Relaxed structures from a DFT study of interstitial H in amorphous In-Ga-Zn oxide (In:Ga:Zn = 1:2:1)

They can include metastable forms and reference structures, such as a clean host or a free molecule. Learned potentials proposed many of the starting structures, and made any amorphous part.

A periodic cell (Ga36HIn18O99Zn18, charge +1), relaxed in r2SCAN:
172
Lattice="12.8631 0 0 0 12.8631 0 0 0 12.8631" pbc="T T T"
O 5.234 12.371 0.122
In 4.033 1.212 0.212
O 9.836 5.152 0.334
Ga 1.943 5.965 0.322
O 3.583 5.082 0.435
In 3.16 9.608 0.424
O 7.147 9.881 0.423
O 12.499 9.808 0.458
O 6.778 4.984 0.557
O 11.993 7.18 0.569
O 2.036 7.795 0.563
Zn 0.255 1.767 0.663
O 8.243 7.384 0.693
O 11.98 3.792 0.805
O 2.198 2.211 0.88
Ga 10.276 2.842 0.905
O 4.851 2.796 1.332
Ga 6.703 3.201 1.259
In 6.298 8.251 1.32
Ga 0.426 8.404 1.29
O 0.259 12.542 1.415
O 11.362 1.501 1.579
O 8.511 2.67 1.609
Ga 3.05 3.691 1.633
In 10.215 6.904 1.708
Ga 5.041 11.607 1.781
O 9.81 11.891 1.776
O 1.502 4.974 1.859
O 4.749 9.75 1.921
O 3.487 12.739 1.981
O 2.005 10.242 2.081
Ga 1.762 12.019 2.341
Ga 12.661 4.46 2.394
Ga 11.45 12.684 2.424
O 10.29 8.733 2.773
O 6.253 12.262 2.918
O 11.535 5.755 3.098
O 6.058 7.212 3.056
O 0.336 8.32 3.094
In 8.235 11.692 3.182
O 6.655 3.699 3.302
O 8.903 6.361 3.263
Zn 3.049 1.333 3.403
Zn 7.084 5.625 3.425
O 3.211 3.325 3.487
Zn 8.404 2.416 3.553
O 1.514 0.285 3.746
Ga 11.714 9.398 3.69
O 11.976 11.212 3.732
O 0.073 3.306 3.814
Zn 8.727 8.333 3.807
Zn 2.015 9.222 3.76
O 7.295 9.708 3.791
O 11.12 0.673 4.085
O 3.4 7.975 4.135
In 5.229 8.959 4.095
O 9.983 3.414 4.156
O 8.23 0.688 4.285
Ga 9.949 5.253 4.378
Ga 11.49 2.401 4.536
Zn 12.691 6.734 4.549
In 5.052 3.31 4.59
Zn 5.357 12.329 4.646
Zn 1.734 3.992 4.679
O 4.4 1.185 4.866
O 4.27 10.727 4.876
O 9.396 10.978 4.865
O 1.497 5.864 5.097
Zn 0.726 12.162 5.086
O 12.035 8.502 5.305
O 1.585 10.314 5.313
Ga 10.708 12.17 5.282
O 8.188 5.236 5.366
Ga 3.119 6.683 5.362
O 4.434 5.335 5.453
O 11.117 5.801 5.698
O 8.957 8.277 5.838
In 7.78 10.066 5.906
O 6.177 8.324 6.021
O 6.712 11.938 6.015
Ga 8.008 0.566 6.129
O 2.054 2.671 6.145
O 11.748 2.238 6.381
O 7.249 2.312 6.372
Ga 3.071 10.898 6.354
O 12.207 12.112 6.419
Ga 3.384 1.385 6.479
In 7.587 6.833 6.534
Zn 10.701 8.018 6.639
Zn 0.217 9.785 6.567
O 2.321 12.659 6.588
O 9.777 0.258 6.726
O 4.71 3.007 6.716
Zn 8.024 3.975 6.787
O 3.378 7.62 7.029
Ga 0.544 2.705 7.149
Ga 4.71 4.809 7.213
H 10.257 3.073 7.396
Ga 11.3 5.133 7.382
Ga 11.515 0.643 7.639
O 6.49 5.189 7.611
In 5.097 8.747 7.731
O 4.445 10.684 7.655
Ga 6.012 1.913 7.769
O 9.836 3.877 7.781
O 0.015 4.324 7.796
O 11.71 9.337 7.782
O 4.519 0.697 7.897
O 1.639 10.471 7.94
Ga 6.031 11.758 7.95
O 7.213 0.402 8.029
O 7.157 10.132 7.959
O 0.479 1.253 8.243
O 11.027 6.738 8.208
Ga 1.181 12.353 8.188
O 8.384 6.763 8.442
O 3.669 5.3 8.626
Ga 2.784 6.938 8.65
Zn 8.891 0.368 9.014
O 1.045 6.643 8.982
O 12.265 12.069 9.049
Zn 12.474 7.874 9.061
O 10.632 1.408 9.164
Ga 11.256 10.499 9.167
O 9.562 11.449 9.18
O 5.673 2.881 9.272
Ga 8.403 10.042 9.336
O 5.629 7.621 9.39
In 6.871 5.949 9.633
Ga 9.741 7.169 9.624
O 9.897 9.015 9.643
Ga 4.116 0.172 9.719
O 2.357 12.431 9.663
O 2.107 3.213 9.793
In 0.721 4.716 9.779
O 5.595 11.975 9.84
Zn 3.94 3.686 9.903
O 3.154 8.334 9.881
In 1.978 10.125 9.989
In 9.872 3.184 10.124
O 8.136 1.838 10.176
O 12.671 9.543 10.263
O 11.615 4.204 10.431
Zn 11.626 0.518 10.583
Zn 1.76 1.514 10.589
Ga 6.749 3.138 10.732
O 8.132 4.472 10.72
O 7.299 9.628 10.703
O 11.166 6.976 10.832
O 5.44 4.738 10.913
Ga 4.796 8.291 10.878
O 3.79 1.45 11.02
O 8.275 7.042 11.062
O 0.351 0.882 11.687
O 4.552 9.85 11.735
In 6.306 11.176 11.717
O 0.949 5.483 11.759
O 11.115 11.923 11.787
In 11.493 8.751 11.852
O 2.014 10.765 11.945
Ga 8.308 1.272 11.998
O 9.926 2.181 12.066
Ga 8.179 8.729 12.133
O 8.203 12.334 12.143
In 11.731 5.369 12.175
O 6.768 2.265 12.391
O 5.283 7.308 12.421
In 0.211 11.628 12.408
Ga 8.271 5.732 12.457
O 9.739 9.622 12.451
Ga 5.192 5.472 12.58
Ga 9.685 11.429 12.834

A periodic cell (Ga36HIn18O99Zn18, charge +1), relaxed in HSE06:
172
Lattice="12.8631 0 0 0 12.8631 0 0 0 12.8631" pbc="T T T"
O 5.25 12.368 0.12
In 4.054 1.204 0.213
O 9.824 5.227 0.32
Ga 1.929 5.953 0.324
O 3.569 5.07 0.425
In 3.143 9.598 0.417
O 12.506 9.794 0.449
O 7.115 9.877 0.408
O 6.768 4.989 0.541
O 11.969 7.188 0.571
O 2.028 7.782 0.571
Zn 0.272 1.722 0.662
O 8.211 7.404 0.692
O 11.919 3.801 0.821
O 2.213 2.191 0.873
Ga 10.275 2.79 0.914
Ga 6.71 3.21 1.242
O 4.862 2.793 1.312
In 6.266 8.25 1.293
Ga 0.413 8.386 1.284
O 0.27 12.519 1.421
O 11.379 1.47 1.568
O 8.514 2.697 1.622
Ga 3.045 3.676 1.618
In 10.2 6.906 1.714
O 1.484 4.946 1.843
Ga 5.057 11.594 1.769
O 9.801 11.891 1.784
O 4.742 9.748 1.908
O 3.505 12.733 1.97
O 2.022 10.245 2.073
Ga 1.783 12.016 2.334
Ga 12.639 4.455 2.391
Ga 11.453 12.664 2.432
O 10.3 8.724 2.783
O 6.264 12.246 2.909
O 6.063 7.238 3.042
O 11.533 5.759 3.102
O 0.344 8.331 3.086
In 8.24 11.715 3.199
O 6.634 3.715 3.31
O 8.905 6.364 3.273
Zn 3.062 1.317 3.4
Zn 7.081 5.643 3.421
O 3.213 3.317 3.47
Zn 8.391 2.443 3.565
O 1.535 0.26 3.748
Zn 2.031 9.219 3.749
Ga 11.726 9.393 3.69
O 11.97 11.207 3.733
O 0.058 3.307 3.811
Zn 8.731 8.346 3.814
O 7.3 9.721 3.816
O 11.117 0.676 4.082
In 5.246 8.963 4.095
O 9.983 3.422 4.172
O 3.421 7.986 4.158
O 8.216 0.707 4.291
Ga 9.952 5.261 4.387
Ga 11.484 2.403 4.544
Zn 12.693 6.726 4.549
In 5.032 3.322 4.582
Zn 5.374 12.334 4.639
Zn 1.73 3.982 4.665
O 4.404 1.193 4.867
O 4.287 10.728 4.865
O 9.385 11.01 4.877
O 1.511 5.862 5.08
Zn 0.718 12.136 5.076
O 12.049 8.499 5.301
O 1.603 10.307 5.315
Ga 10.697 12.193 5.294
O 4.433 5.331 5.45
O 8.201 5.258 5.386
Ga 3.126 6.679 5.36
O 11.128 5.792 5.705
O 8.963 8.295 5.847
In 7.784 10.076 5.908
O 6.182 8.315 6.031
O 6.72 11.946 6.018
Ga 8.003 0.574 6.133
O 2.06 2.677 6.153
Ga 3.09 10.908 6.335
O 11.758 2.24 6.38
O 7.273 2.312 6.418
O 12.197 12.129 6.413
Ga 3.388 1.387 6.476
In 7.605 6.85 6.543
Zn 10.713 8.019 6.641
Zn 0.25 9.752 6.576
O 2.333 12.655 6.587
O 9.771 0.28 6.737
O 4.731 3.014 6.701
Zn 8.028 3.989 6.799
O 3.37 7.603 7.036
Ga 0.548 2.705 7.15
Ga 4.728 4.81 7.205
H 10.261 3.075 7.408
Ga 11.303 5.128 7.389
Ga 11.533 0.651 7.64
O 6.494 5.211 7.618
O 4.463 10.668 7.628
In 5.082 8.73 7.717
Ga 6.012 1.909 7.781
O 9.847 3.877 7.787
O 0.005 4.307 7.821
O 11.738 9.313 7.789
O 4.505 0.718 7.904
O 1.649 10.47 7.945
O 7.198 0.391 8.042
O 7.184 10.143 7.951
Ga 6.046 11.738 7.954
O 0.491 1.247 8.23
O 11.004 6.726 8.211
Ga 1.196 12.349 8.184
O 8.363 6.8 8.452
O 3.676 5.298 8.609
Ga 2.769 6.921 8.651
Zn 8.912 0.375 8.974
O 1.039 6.614 8.997
O 12.28 12.059 9.037
Zn 12.452 7.837 9.101
O 10.653 1.411 9.169
Ga 11.272 10.489 9.15
O 9.589 11.452 9.17
O 5.672 2.883 9.278
Ga 8.421 10.059 9.332
O 5.61 7.642 9.391
In 6.863 5.976 9.631
Ga 9.729 7.184 9.627
O 9.903 9.023 9.633
Ga 4.112 0.158 9.712
O 2.358 12.421 9.659
O 2.105 3.228 9.85
In 0.702 4.7 9.804
O 5.578 11.951 9.832
Zn 3.942 3.704 9.888
O 3.121 8.319 9.886
In 1.948 10.111 9.985
In 9.878 3.179 10.134
O 8.149 1.853 10.157
O 12.66 9.54 10.271
O 11.595 4.217 10.447
Zn 11.644 0.484 10.571
Zn 1.784 1.503 10.61
Ga 6.764 3.162 10.718
O 8.135 4.492 10.7
O 7.322 9.658 10.7
O 11.167 6.997 10.826
O 5.448 4.759 10.902
Ga 4.756 8.282 10.877
O 3.794 1.412 11.033
O 8.263 7.061 11.061
O 0.362 0.856 11.687
O 4.54 9.835 11.743
In 6.291 11.167 11.707
O 0.915 5.482 11.776
O 11.123 11.921 11.809
In 11.476 8.762 11.857
O 1.995 10.738 11.934
Ga 8.296 1.267 11.965
O 9.904 2.18 12.071
Ga 8.17 8.747 12.136
O 8.2 12.337 12.139
In 11.705 5.382 12.183
O 6.785 2.285 12.372
O 5.248 7.3 12.417
In 0.212 11.613 12.42
Ga 8.255 5.764 12.454
O 9.732 9.631 12.458
Ga 5.178 5.466 12.572
Ga 9.679 11.439 12.836

A periodic cell (Ga36HIn18O99Zn18, charge +1), relaxed in r2SCAN:
172
Lattice="12.8631 0 0 0 12.8631 0 0 0 12.8631" pbc="T T T"
O 5.249 12.395 0.13
In 4.007 1.219 0.218
O 9.83 5.112 0.338
Ga 1.937 5.977 0.327
In 3.141 9.639 0.434
O 12.507 9.828 0.411
O 7.144 9.896 0.41
O 3.577 5.097 0.455
O 6.769 5.001 0.579
O 11.972 7.192 0.56
O 2.032 7.813 0.555
Zn 0.276 1.808 0.693
O 8.245 7.385 0.691
O 12.005 3.818 0.815
Ga 10.29 2.899 0.856
O 2.196 2.218 0.95
O 4.834 2.8 1.341
Ga 6.685 3.217 1.274
In 6.3 8.264 1.317
Ga 0.414 8.423 1.262
O 0.229 12.534 1.399
O 11.348 1.524 1.53
O 8.519 2.646 1.551
Ga 3.056 3.715 1.663
In 10.218 6.884 1.714
Ga 5.034 11.619 1.78
O 9.767 11.929 1.762
O 1.504 4.991 1.875
O 4.745 9.76 1.921
O 3.468 12.734 1.981
O 1.992 10.252 2.097
Ga 1.728 12.026 2.34
Ga 12.671 4.465 2.421
Ga 11.421 12.715 2.371
O 10.269 8.72 2.757
O 6.232 12.27 2.938
O 11.54 5.753 3.126
O 6.071 7.218 3.054
O 0.333 8.316 3.065
In 8.217 11.698 3.196
O 6.668 3.681 3.289
O 8.903 6.328 3.261
Zn 3.041 1.351 3.391
Zn 7.079 5.617 3.434
Zn 8.44 2.413 3.511
O 3.228 3.344 3.517
O 1.486 0.314 3.732
Ga 11.71 9.347 3.667
O 11.917 11.174 3.697
O 0.079 3.3 3.837
Zn 8.701 8.312 3.78
Zn 1.996 9.216 3.767
O 7.284 9.712 3.771
O 11.086 0.663 4.051
O 3.385 7.967 4.141
In 5.216 8.944 4.093
O 10.006 3.39 4.163
O 8.232 0.705 4.289
Ga 9.939 5.231 4.396
Ga 11.509 2.371 4.567
In 5.077 3.312 4.614
Zn 12.686 6.687 4.6
Zn 1.743 3.984 4.709
Zn 5.306 12.313 4.652
O 4.386 1.188 4.877
O 4.264 10.696 4.914
O 9.37 10.993 4.888
O 1.515 5.857 5.126
Ga 10.843 12.043 5.142
Zn 0.844 12.254 5.186
O 12.043 8.472 5.289
O 1.577 10.334 5.311
O 8.169 5.187 5.369
Ga 3.136 6.684 5.388
O 4.477 5.357 5.473
O 11.081 5.769 5.74
O 8.961 8.26 5.789
In 7.752 10.032 5.886
O 6.191 8.304 6.002
O 6.686 11.937 6.015
Ga 7.926 0.571 6.102
O 2.056 2.672 6.178
O 11.823 2.092 6.379
O 7.235 2.323 6.37
Ga 3.067 10.847 6.399
O 12.217 12.1 6.398
Ga 3.397 1.402 6.502
In 7.617 6.802 6.533
Zn 0.204 9.795 6.548
Zn 10.7 7.963 6.606
O 2.341 12.653 6.614
O 9.741 0.104 6.745
O 4.721 3.026 6.735
Zn 8.161 3.918 6.838
O 3.399 7.648 7.045
Ga 0.54 2.713 7.181
Ga 4.76 4.834 7.236
Ga 11.143 5.054 7.441
H 9.591 12.195 7.363
O 6.529 5.229 7.667
In 5.157 8.746 7.736
O 4.448 10.672 7.692
Ga 11.609 0.646 7.751
Ga 6.019 1.936 7.794
O 12.781 4.301 7.809
O 11.698 9.321 7.753
O 4.533 0.699 7.909
O 7.126 10.126 7.94
O 1.663 10.446 7.937
O 7.235 0.407 8.031
O 9.647 4.122 8.015
Ga 6.014 11.774 7.957
O 10.975 6.748 8.206
Ga 1.208 12.331 8.219
O 0.556 1.272 8.318
O 8.265 7.163 8.47
O 3.674 5.316 8.616
Ga 2.783 6.947 8.652
O 1.035 6.633 8.923
O 9.527 11.451 8.88
Zn 12.47 7.862 9.028
O 12.287 12.058 8.992
Ga 11.294 10.506 9.133
Zn 8.807 0.38 9.218
O 10.592 1.36 9.205
O 5.642 2.884 9.297
Ga 8.418 10.004 9.269
O 5.573 7.639 9.434
In 6.904 6.035 9.641
Ga 9.747 7.236 9.605
Ga 4.114 0.194 9.746
O 9.966 9.106 9.734
O 2.372 12.406 9.682
O 2.087 3.248 9.784
In 0.681 4.734 9.763
Zn 3.913 3.728 9.908
O 5.607 12.012 9.85
In 9.825 3.278 9.957
O 3.082 8.291 9.956
In 1.981 10.114 10.01
O 8.103 1.909 10.208
O 12.695 9.55 10.241
Zn 1.687 1.529 10.512
O 11.629 4.14 10.49
O 7.362 9.687 10.694
Ga 6.706 3.203 10.755
O 8.09 4.533 10.764
O 11.182 6.981 10.809
Zn 11.399 0.847 10.918
O 5.41 4.767 10.923
Ga 4.725 8.281 10.915
O 3.735 1.46 11.035
O 8.328 7.076 11.071
O 0.321 0.941 11.708
O 4.538 9.869 11.735
In 6.301 11.186 11.71
O 0.953 5.512 11.752
In 11.482 8.767 11.822
O 11.069 11.967 11.76
Ga 8.301 1.345 12.037
O 9.989 2.162 12.002
O 2.005 10.807 11.957
Ga 8.198 8.752 12.134
O 8.214 12.386 12.07
In 11.736 5.382 12.17
O 6.746 2.304 12.403
O 5.274 7.321 12.444
In 0.183 11.667 12.352
Ga 8.27 5.733 12.457
O 9.75 9.637 12.505
Ga 5.185 5.484 12.597
Ga 9.655 11.447 12.826

A periodic cell (Ga36HIn18O99Zn18, charge +1), relaxed in HSE06:
172
Lattice="12.8631 0 0 0 12.8631 0 0 0 12.8631" pbc="T T T"
O 5.261 12.394 0.128
In 4.03 1.215 0.22
O 9.817 5.195 0.321
Ga 1.92 5.966 0.329
In 3.126 9.625 0.426
O 12.509 9.813 0.399
O 7.114 9.894 0.393
O 3.563 5.091 0.451
O 6.758 5.01 0.564
O 11.95 7.197 0.563
O 2.021 7.8 0.559
Zn 0.3 1.756 0.699
O 8.211 7.409 0.688
O 11.938 3.827 0.837
O 2.213 2.2 0.943
Ga 10.292 2.838 0.872
O 4.846 2.802 1.322
Ga 6.695 3.232 1.265
In 6.271 8.265 1.292
Ga 0.4 8.406 1.254
O 0.242 12.507 1.402
O 11.372 1.488 1.521
O 8.528 2.682 1.575
Ga 3.05 3.704 1.649
In 10.2 6.882 1.716
Ga 5.047 11.608 1.77
O 9.756 11.928 1.769
O 1.483 4.963 1.859
O 4.739 9.759 1.905
O 3.484 12.729 1.969
O 2.012 10.254 2.088
Ga 1.75 12.02 2.333
Ga 12.646 4.461 2.421
Ga 11.425 12.689 2.377
O 10.271 8.706 2.763
O 6.241 12.255 2.931
O 6.074 7.245 3.04
O 11.535 5.758 3.133
O 0.337 8.333 3.055
In 8.221 11.722 3.214
O 6.645 3.699 3.294
O 8.902 6.33 3.269
Zn 3.053 1.337 3.386
Zn 7.075 5.635 3.426
Zn 8.428 2.438 3.532
O 3.226 3.338 3.499
O 1.502 0.294 3.728
Ga 11.712 9.34 3.662
O 11.893 11.169 3.693
O 0.064 3.301 3.836
Zn 8.7 8.323 3.786
Zn 2.009 9.215 3.757
O 7.285 9.727 3.795
O 11.086 0.666 4.045
In 5.229 8.949 4.092
O 10.004 3.396 4.19
O 3.403 7.978 4.16
O 8.213 0.722 4.298
Ga 9.941 5.238 4.406
Ga 11.503 2.37 4.577
In 5.052 3.325 4.6
Zn 12.683 6.681 4.606
Zn 5.326 12.319 4.649
Zn 1.736 3.977 4.698
O 4.388 1.196 4.875
O 4.282 10.699 4.907
O 9.357 11.024 4.901
O 1.523 5.856 5.112
Ga 10.845 12.051 5.139
Zn 0.861 12.251 5.194
O 12.05 8.474 5.282
O 1.596 10.334 5.31
O 8.177 5.209 5.385
Ga 3.138 6.681 5.383
O 4.467 5.348 5.465
O 11.086 5.767 5.749
O 8.961 8.276 5.8
In 7.754 10.04 5.887
O 6.193 8.298 6.01
O 6.695 11.944 6.024
Ga 7.932 0.571 6.113
O 2.065 2.68 6.188
O 11.837 2.086 6.379
O 7.27 2.314 6.426
Ga 3.085 10.856 6.385
O 12.214 12.107 6.386
Ga 3.405 1.407 6.499
In 7.628 6.818 6.539
Zn 0.228 9.781 6.548
Zn 10.71 7.969 6.608
O 2.355 12.652 6.614
O 4.749 3.029 6.716
O 9.737 0.111 6.759
Zn 8.166 3.935 6.845
O 3.395 7.628 7.05
Ga 0.545 2.712 7.185
Ga 4.772 4.832 7.224
Ga 11.149 5.056 7.45
H 9.604 12.196 7.364
O 6.525 5.252 7.667
In 5.143 8.73 7.723
O 4.467 10.657 7.668
Ga 11.627 0.641 7.755
Ga 6.024 1.929 7.808
O 12.777 4.286 7.831
O 11.728 9.301 7.755
O 4.521 0.721 7.917
O 7.147 10.127 7.931
O 1.679 10.449 7.94
O 9.665 4.113 8.016
Ga 6.028 11.752 7.963
O 7.222 0.389 8.052
O 10.965 6.745 8.211
Ga 1.223 12.327 8.22
O 0.568 1.265 8.306
O 8.267 7.142 8.471
O 3.681 5.31 8.6
Ga 2.773 6.928 8.651
O 9.549 11.454 8.872
O 1.034 6.608 8.951
O 12.3 12.046 8.97
Zn 12.457 7.833 9.057
Ga 11.305 10.496 9.111
Zn 8.828 0.398 9.184
O 10.613 1.362 9.212
O 5.646 2.887 9.303
Ga 8.428 10.026 9.268
O 5.57 7.659 9.432
In 6.894 6.052 9.635
Ga 9.737 7.246 9.605
Ga 4.111 0.182 9.74
O 9.964 9.11 9.711
O 2.374 12.398 9.683
O 2.085 3.258 9.837
In 0.666 4.716 9.789
O 5.588 11.988 9.844
In 9.83 3.283 9.948
Zn 3.915 3.74 9.894
O 3.068 8.284 9.947
In 1.955 10.096 10.001
O 8.12 1.932 10.19
O 12.681 9.546 10.244
Zn 1.713 1.516 10.536
O 11.61 4.153 10.503
Ga 6.718 3.229 10.748
O 8.087 4.558 10.747
O 7.378 9.719 10.691
O 11.172 6.999 10.81
Zn 11.4 0.844 10.937
O 5.414 4.782 10.918
Ga 4.702 8.278 10.909
O 3.741 1.425 11.047
O 8.306 7.1 11.065
O 0.33 0.918 11.712
O 4.525 9.856 11.742
In 6.285 11.181 11.702
O 0.917 5.505 11.77
In 11.466 8.773 11.825
O 11.076 11.971 11.787
O 1.985 10.775 11.941
Ga 8.294 1.341 12.001
O 9.979 2.148 12.011
Ga 8.186 8.769 12.132
O 8.212 12.39 12.067
In 11.706 5.39 12.177
O 6.774 2.327 12.392
Ga 8.253 5.769 12.45
O 5.239 7.316 12.44
In 0.182 11.651 12.359
O 9.741 9.649 12.494
Ga 5.169 5.482 12.591
Ga 9.647 11.456 12.829

A periodic cell (Ga36HIn18O99Zn18, charge +1), relaxed in r2SCAN:
172
Lattice="12.8631 0 0 0 12.8631 0 0 0 12.8631" pbc="T T T"
O 5.186 12.378 0.121
In 3.974 1.215 0.201
Ga 1.97 6.012 0.301
O 3.592 5.102 0.441
O 9.836 5.081 0.357
In 3.099 9.681 0.415
O 12.504 9.799 0.4
O 7.157 9.904 0.417
Zn 0.204 1.859 0.63
O 6.771 5.014 0.62
O 11.976 7.154 0.585
O 2.031 7.839 0.564
O 8.249 7.365 0.699
Ga 10.256 2.954 0.838
O 12.048 3.809 0.758
O 2.173 2.245 0.893
Ga 6.683 3.179 1.185
O 4.843 2.797 1.283
In 6.228 8.303 1.252
Ga 0.399 8.409 1.283
O 0.163 12.564 1.429
O 8.507 2.758 1.607
Ga 3.054 3.713 1.63
O 11.313 1.649 1.696
In 10.191 6.872 1.716
Ga 4.984 11.637 1.786
O 9.776 11.907 1.771
O 1.526 5.045 1.854
O 4.7 9.78 1.915
O 3.42 12.761 1.991
O 1.95 10.289 2.092
Ga 12.695 4.516 2.341
Ga 1.678 12.06 2.366
Ga 11.373 12.736 2.372
O 10.293 8.674 2.812
O 6.215 12.267 2.917
O 6.006 7.233 2.963
Zn 7.015 5.623 3.052
O 11.464 5.674 3.117
O 0.335 8.296 3.086
In 8.195 11.678 3.183
O 6.635 3.709 3.279
O 8.84 6.306 3.275
Zn 3.016 1.343 3.427
Zn 8.255 2.38 3.466
O 3.242 3.337 3.48
O 0.171 3.314 3.705
Zn 2.006 9.219 3.745
Ga 11.724 9.326 3.736
O 1.437 0.327 3.778
Zn 8.681 8.319 3.777
O 7.271 9.7 3.772
O 11.944 11.143 3.846
O 11.116 0.607 4.07
In 5.214 8.961 4.08
O 8.195 0.697 4.241
O 3.391 7.977 4.15
O 9.992 3.303 4.338
Ga 11.714 2.276 4.368
Ga 9.923 5.31 4.449
In 5.071 3.336 4.619
Zn 12.692 6.638 4.646
Zn 1.788 3.993 4.687
Zn 5.332 12.321 4.656
O 4.395 1.193 4.861
O 4.255 10.718 4.89
O 9.348 10.979 4.87
O 1.535 5.845 5.118
Zn 0.733 12.142 5.152
H 9.751 3.096 5.258
O 12.064 8.402 5.334
O 1.583 10.304 5.313
Ga 10.752 12.067 5.273
Ga 3.143 6.694 5.397
O 8.345 5.129 5.518
O 4.459 5.35 5.487
O 11.176 5.687 5.734
O 8.969 8.242 5.79
In 7.77 10.032 5.905
O 6.2 8.299 5.995
O 6.715 11.932 5.995
Ga 7.99 0.574 6.091
O 11.886 2.282 6.207
O 2.089 2.679 6.161
O 7.272 2.345 6.345
Ga 3.071 10.882 6.39
Ga 3.402 1.373 6.484
In 7.61 6.778 6.504
O 12.185 12.166 6.519
O 9.774 0.323 6.609
Zn 0.278 9.685 6.576
O 2.318 12.659 6.588
O 4.73 3.018 6.725
Zn 10.687 7.999 6.655
Zn 8.109 3.936 7.03
O 3.406 7.636 7.054
Ga 0.594 2.729 7.182
Ga 4.738 4.814 7.25
Ga 11.426 0.876 7.433
Ga 11.169 5.022 7.458
Ga 6.042 1.922 7.749
O 6.515 5.208 7.659
In 5.159 8.749 7.725
O 4.48 10.678 7.656
O 12.814 4.288 7.833
O 11.715 9.342 7.75
O 4.561 0.69 7.87
O 1.679 10.461 7.912
Ga 6.048 11.767 7.944
O 7.244 0.404 8
O 7.183 10.141 7.959
O 9.72 4.033 8.056
O 0.378 1.227 8.212
O 10.976 6.728 8.203
Ga 1.137 12.354 8.189
O 8.262 7.06 8.457
O 3.687 5.301 8.654
Ga 2.803 6.946 8.674
O 1.059 6.584 8.898
Zn 8.924 0.353 8.97
Zn 12.471 7.778 9.025
O 10.664 1.332 9.103
O 9.642 11.434 9.07
Ga 11.327 10.469 9.171
O 5.695 2.878 9.258
Ga 8.463 10.042 9.317
O 5.547 7.636 9.421
O 12.555 11.851 9.384
Ga 9.712 7.188 9.603
O 2.381 12.508 9.615
Ga 4.137 0.201 9.704
O 2.114 3.161 9.701
In 6.867 6.019 9.652
O 9.964 9.035 9.722
In 0.749 4.689 9.768
O 5.616 12.005 9.837
Zn 3.948 3.65 9.908
O 3.055 8.328 9.948
In 9.922 3.194 10.012
In 1.859 10.137 9.982
O 8.172 1.861 10.126
O 12.702 9.33 10.248
Zn 11.703 0.487 10.496
O 11.706 4.104 10.492
Zn 1.765 1.484 10.561
Ga 6.782 3.162 10.704
O 7.359 9.686 10.701
O 8.121 4.521 10.764
O 5.441 4.724 10.922
O 11.078 6.903 10.86
Ga 4.695 8.301 10.895
O 3.812 1.49 11.009
O 8.261 7.067 11.075
O 0.352 0.926 11.71
O 0.99 5.533 11.728
In 6.297 11.195 11.711
In 11.465 8.703 11.834
O 4.555 9.858 11.775
O 11.077 11.99 11.811
Ga 8.353 1.28 11.927
O 1.993 10.845 11.919
O 9.942 2.216 12.035
In 11.761 5.36 12.15
Ga 8.19 8.739 12.133
O 8.19 12.351 12.125
O 6.81 2.268 12.353
Ga 8.287 5.714 12.437
O 5.264 7.306 12.402
In 0.171 11.663 12.394
O 9.75 9.615 12.504
Ga 5.197 5.473 12.575
Ga 9.659 11.429 12.819
